Relaxed structures: P63mc CdS(10-10) on C2/m AlNbO4(001)

4 cells of CdS(10-10) on 5 of AlNbO4(001), with [1-210] along [1-30]; the film is strained by +2.4% and −1.1% in the plane and −0.7% along its normal. The learned potential PET-MAD placed the film on the substrate, for up to three pairs of terminations. DFT then relaxed up to 6 Å on each side of the interface, with the rest of the substrate held and the rest of the film rigid, and the same atoms of each slab alone.

The interface (30 Al, 48 Cd, 30 Nb, 120 O and 48 S atoms), relaxed in r2SCAN+rVV10:
276
Lattice="-5.6323 -6.0536 0 7.5097 -12.1071 0 0 0 51.84" pbc="T T F"
O 3.754 -16.119 6.805
O -1.879 -10.065 6.805
O 1.876 -10.065 6.805
O 5.631 -10.065 6.805
O -0.001 -4.011 6.805
O 1.877 -13.887 6.938
O 5.632 -13.887 6.938
O -3.755 -7.833 6.938
O 0 -7.833 6.938
O 3.755 -7.833 6.938
O 0 -12.332 7.061
O 3.755 -12.332 7.061
O -1.877 -6.278 7.061
O 1.878 -6.278 7.061
O 0 -0.225 7.061
Al 0.001 -14.32 7.185
Al 3.755 -14.32 7.185
Al -1.877 -8.267 7.185
Al 1.878 -8.267 7.185
Al 0.001 -2.213 7.185
Nb -1.878 -11.804 7.452
Nb 1.877 -11.804 7.452
Nb 5.632 -11.804 7.452
Nb -3.755 -5.75 7.452
Nb -0.001 -5.75 7.452
O -0.001 -14.422 8.975
O 3.754 -14.422 8.975
O -1.879 -8.369 8.975
O 1.876 -8.369 8.975
O -0.001 -2.315 8.975
O -1.879 -11.671 9.24
O 1.876 -11.671 9.24
O 5.631 -11.671 9.24
O -3.756 -5.618 9.24
O -0.001 -5.618 9.24
Nb -0.003 -14.278 10.758
Nb 3.752 -14.278 10.758
Nb -1.88 -8.224 10.758
Nb 1.875 -8.224 10.758
Nb -0.003 -2.171 10.758
O 1.876 -13.752 10.956
O 5.631 -13.752 10.956
O -3.756 -7.699 10.956
O -0.002 -7.699 10.956
O 3.753 -7.699 10.956
Al -1.878 -11.816 11.091
Al 1.877 -11.816 11.091
Al 5.632 -11.816 11.091
Al -3.755 -5.762 11.091
Al 0 -5.762 11.091
O 3.754 -16.046 11.346
O 0.001 -12.16 11.314
O 3.756 -12.16 11.314
O -1.879 -9.992 11.346
O 1.876 -9.992 11.346
O 5.631 -9.992 11.346
O -1.877 -6.106 11.314
O 1.878 -6.106 11.314
O -0.001 -3.939 11.346
O 0.001 -0.053 11.314
O 0 -14.112 13.04
O 3.755 -14.112 13.04
O -1.877 -8.058 13.04
O 1.877 -8.058 13.04
O 0 -2.005 13.04
O -1.877 -11.934 13.072
O 1.877 -11.934 13.072
O 5.632 -11.934 13.072
O -3.755 -5.881 13.072
O 0 -5.881 13.072
Al 0 -12.285 13.282
Al 3.755 -12.285 13.282
Al -1.877 -6.231 13.282
Al 1.877 -6.231 13.282
Al 0 -0.178 13.282
O 1.877 -16.403 13.45
O 0 -10.35 13.45
O 3.755 -10.35 13.45
O -1.877 -4.296 13.45
O 1.877 -4.296 13.45
Nb 3.755 -15.877 13.657
Nb -1.877 -9.824 13.657
Nb 1.877 -9.824 13.657
Nb 5.632 -9.824 13.657
Nb 0 -3.77 13.657
O 0 -12.439 15.108
O 3.755 -12.439 15.108
O -1.877 -6.386 15.108
O 1.877 -6.386 15.108
O 0 -0.332 15.108
O 3.755 -15.736 15.444
O -1.877 -9.683 15.444
O 1.877 -9.683 15.444
O 5.632 -9.683 15.444
O 0 -3.629 15.444
Nb 0 -12.298 16.896
Nb 3.755 -12.298 16.896
Nb -1.877 -6.245 16.896
Nb 1.877 -6.245 16.896
Nb 0 -0.191 16.896
O -1.877 -11.772 17.102
O 1.877 -11.772 17.102
O 5.632 -11.773 17.102
O -3.755 -5.719 17.102
O 0 -5.719 17.102
Al 3.755 -15.891 17.271
Al -1.877 -9.837 17.271
Al 1.877 -9.837 17.271
Al 5.632 -9.837 17.271
Al 0 -3.784 17.271
O 1.877 -16.241 17.481
O 0 -14.064 17.512
O 3.755 -14.064 17.512
O 0 -10.188 17.481
O 3.755 -10.188 17.481
O -1.877 -8.01 17.512
O 1.877 -8.01 17.512
O -1.877 -4.134 17.481
O 1.877 -4.134 17.481
O 0 -1.957 17.512
O 3.754 -16.013 19.245
O 0.002 -12.143 19.211
O 3.751 -12.126 19.194
O -1.887 -9.953 19.199
O 5.628 -9.95 19.234
O -1.879 -6.072 19.219
O 1.889 -6.063 19.157
O 0.003 -0.03 19.224
O 1.887 -9.961 19.259
O 0.002 -3.899 19.258
Al -0.003 -10.31 19.409
Al 1.878 -4.243 19.445
Al 1.869 -16.362 19.455
Al 3.768 -10.311 19.499
O 0.013 -8.365 19.509
Al -1.878 -4.247 19.482
O 1.881 -14.429 19.583
O -3.754 -8.364 19.639
O -1.879 -2.311 19.613
O 3.745 -8.38 19.694
Nb 3.75 -13.896 19.788
Nb -1.862 -7.86 19.768
Nb 1.867 -7.824 19.774
Nb 0.01 -13.907 19.854
Nb -0.005 -1.789 19.867
O -0.141 -10.407 21.202
O 1.79 -16.506 21.292
O -1.887 -4.358 21.33
O 1.931 -4.427 21.29
O 3.905 -10.525 21.358
O 1.745 -7.489 21.533
O 0.083 -13.831 21.635
O 3.714 -13.723 21.57
O -1.735 -7.854 21.551
O -0.021 -1.677 21.655
Nb 0.049 -10.284 22.966
O 1.9 -9.72 22.997
Nb 1.829 -16.374 23.074
Nb 3.766 -10.316 23.138
Nb -1.896 -4.331 23.127
Nb 1.897 -4.229 23.061
O 3.712 -15.912 23.333
Al 3.733 -13.893 23.345
Al -1.832 -7.882 23.333
Al 1.968 -7.758 23.276
O 0.014 -3.803 23.405
Al 0.014 -13.848 23.524
O 0.145 -11.997 23.506
O -1.811 -9.794 23.523
O -3.684 -8.271 23.502
O 3.747 -8.207 23.472
O -1.769 -6.115 23.531
Al 0.02 -1.817 23.527
O 5.619 -9.762 23.592
O 1.924 -14.321 23.696
O -1.95 -2.206 23.68
O 3.889 -12.098 23.831
O 7.397 -12.054 23.76
O 0.108 -8.207 23.77
O 2.068 -5.96 23.847
Cd 5.569 -12.689 25.663
S 2.397 -9.921 25.91
S -0.379 -13.21 25.976
Cd 3.337 -5.575 25.983
S -2.749 -5.071 26.034
S 0.077 -2.099 25.985
Cd 0.443 -8.323 26.113
Cd 2.844 -15.752 26.543
S -1.735 -9.257 26.956
Cd -3.45 -7.28 27.001
S 3.585 -13.476 27.101
Cd 1.524 -11.972 27.051
S 6.286 -10.675 27.087
S 1.113 -6.09 27.078
Cd -0.668 -4.209 27.103
Cd 4.314 -9.078 27.262
Cd -1.011 -9.66 29.418
S -4.173 -6.83 29.44
Cd 1.389 -17.304 29.488
Cd 4.202 -14.205 29.481
S 0.924 -11.336 29.458
Cd 1.797 -6.618 29.471
S -1.394 -3.766 29.504
S 3.716 -8.286 29.558
S 2.119 -15.126 30.645
Cd 0.183 -13.461 30.64
S 4.935 -12.099 30.645
Cd 2.999 -10.434 30.64
S -0.228 -7.559 30.645
Cd -2.164 -5.894 30.64
S 2.588 -4.532 30.645
Cd 0.652 -2.867 30.64
Cd 2.765 -15.73 33.027
S -0.463 -12.855 33.022
Cd 5.581 -12.704 33.027
Cd -2.398 -11.19 33.027
S 2.354 -9.829 33.022
Cd 0.418 -8.163 33.027
S -2.809 -5.288 33.022
S 0.007 -2.262 33.022
S 3.527 -13.612 34.215
Cd 1.591 -11.948 34.21
S 6.343 -10.586 34.215
S -1.636 -9.072 34.215
Cd 4.407 -8.921 34.21
Cd -3.572 -7.408 34.21
S 1.18 -6.045 34.215
Cd -0.756 -4.381 34.21
Cd 1.357 -17.244 36.597
Cd 4.173 -14.217 36.597
S 0.946 -11.342 36.592
Cd -0.99 -9.677 36.597
S 3.762 -8.315 36.592
S -4.217 -6.802 36.592
Cd 1.826 -6.65 36.597
S -1.401 -3.775 36.592
S 2.119 -15.126 37.786
Cd 0.183 -13.461 37.78
S 4.935 -12.099 37.786
Cd 2.999 -10.434 37.78
S -0.228 -7.559 37.786
Cd -2.164 -5.894 37.78
S 2.588 -4.532 37.786
Cd 0.652 -2.867 37.78
Cd 2.765 -15.73 40.168
S -0.463 -12.855 40.163
Cd 5.581 -12.704 40.168
Cd -2.398 -11.19 40.168
S 2.354 -9.829 40.163
Cd 0.418 -8.163 40.168
S -2.809 -5.288 40.163
S 0.007 -2.262 40.163
Cd 1.629 -11.976 41.28
Cd 4.445 -8.949 41.28
Cd -3.534 -7.436 41.28
Cd -0.718 -4.409 41.28
S 3.554 -13.643 41.377
S 6.371 -10.616 41.377
S -1.609 -9.103 41.377
S 1.208 -6.076 41.377
S 1.008 -11.386 43.697
S 3.824 -8.359 43.697
S -4.155 -6.845 43.697
S -1.339 -3.818 43.697
Cd 1.366 -17.27 43.827
Cd 4.182 -14.243 43.827
Cd -0.981 -9.703 43.827
Cd 1.835 -6.676 43.827
Cd 0.529 -13.764 44.309
Cd 3.345 -10.737 44.309
Cd -1.817 -6.197 44.309
Cd 0.999 -3.17 44.309
S 2.255 -15.273 45.05
S 5.071 -12.246 45.05
S -0.092 -7.706 45.05
S 2.724 -4.679 45.05

The strained slab of P63mc CdS(10-10) alone (48 Cd and 48 S atoms), relaxed in r2SCAN+rVV10:
96
Lattice="-5.6323 -6.0536 0 7.5097 -12.1071 0 0 0 33.6" pbc="T T F"
S -0.325 -13.008 7.157
S 2.491 -9.982 7.154
S -2.672 -5.44 7.154
S 0.144 -2.414 7.155
Cd 3.112 -16.039 7.895
Cd 5.928 -13.012 7.895
Cd -2.049 -11.5 7.897
Cd 0.766 -8.472 7.895
Cd 1.606 -11.981 8.375
Cd 4.421 -8.955 8.376
Cd -3.557 -7.441 8.375
Cd -0.741 -4.414 8.375
S 3.594 -13.664 8.507
S 6.411 -10.638 8.507
S -1.567 -9.124 8.508
S 1.248 -6.098 8.508
S 0.98 -11.384 10.831
S 3.796 -8.357 10.832
S -4.182 -6.844 10.831
S -1.366 -3.818 10.831
Cd 1.402 -17.284 10.923
Cd 4.218 -14.257 10.923
Cd -0.945 -9.717 10.924
Cd 1.872 -6.69 10.923
S 2.127 -15.136 12.042
Cd 0.19 -13.472 12.036
S 4.943 -12.11 12.042
Cd 3.007 -10.445 12.036
S -0.22 -7.569 12.042
Cd -2.156 -5.905 12.036
S 2.596 -4.543 12.042
Cd 0.66 -2.878 12.036
Cd 2.772 -15.741 14.424
S -0.455 -12.866 14.419
Cd 5.588 -12.714 14.424
Cd -2.391 -11.201 14.424
S 2.361 -9.839 14.419
Cd 0.425 -8.174 14.424
S -2.802 -5.299 14.419
S 0.014 -2.272 14.419
S 3.535 -13.623 15.612
Cd 1.598 -11.958 15.606
S 6.351 -10.596 15.612
S -1.628 -9.083 15.612
Cd 4.415 -8.931 15.606
Cd -3.565 -7.418 15.606
S 1.188 -6.056 15.612
Cd -0.748 -4.391 15.606
Cd 1.364 -17.254 17.994
Cd 4.18 -14.227 17.994
S 0.953 -11.352 17.989
Cd -0.983 -9.687 17.994
S 3.769 -8.326 17.989
S -4.21 -6.812 17.989
Cd 1.834 -6.66 17.994
S -1.394 -3.785 17.989
S 2.127 -15.136 19.182
Cd 0.19 -13.472 19.177
S 4.943 -12.11 19.182
Cd 3.007 -10.445 19.177
S -0.22 -7.569 19.182
Cd -2.156 -5.905 19.177
S 2.596 -4.543 19.182
Cd 0.66 -2.878 19.177
Cd 2.772 -15.741 21.564
S -0.455 -12.866 21.559
Cd 5.588 -12.714 21.564
Cd -2.391 -11.201 21.564
S 2.361 -9.839 21.559
Cd 0.425 -8.174 21.564
S -2.802 -5.299 21.559
S 0.014 -2.272 21.559
Cd 1.636 -11.987 22.676
Cd 4.453 -8.96 22.676
Cd -3.526 -7.446 22.676
Cd -0.71 -4.42 22.676
S 3.562 -13.653 22.774
S 6.378 -10.627 22.774
S -1.601 -9.113 22.774
S 1.215 -6.086 22.774
S 1.015 -11.396 25.093
S 3.831 -8.369 25.093
S -4.148 -6.856 25.093
S -1.332 -3.829 25.093
Cd 1.373 -17.28 25.224
Cd 4.189 -14.254 25.224
Cd -0.974 -9.713 25.224
Cd 1.842 -6.686 25.224
Cd 0.537 -13.774 25.705
Cd 3.353 -10.747 25.705
Cd -1.81 -6.207 25.705
Cd 1.006 -3.18 25.705
S 2.262 -15.283 26.446
S 5.078 -12.257 26.446
S -0.085 -7.717 26.446
S 2.732 -4.69 26.446
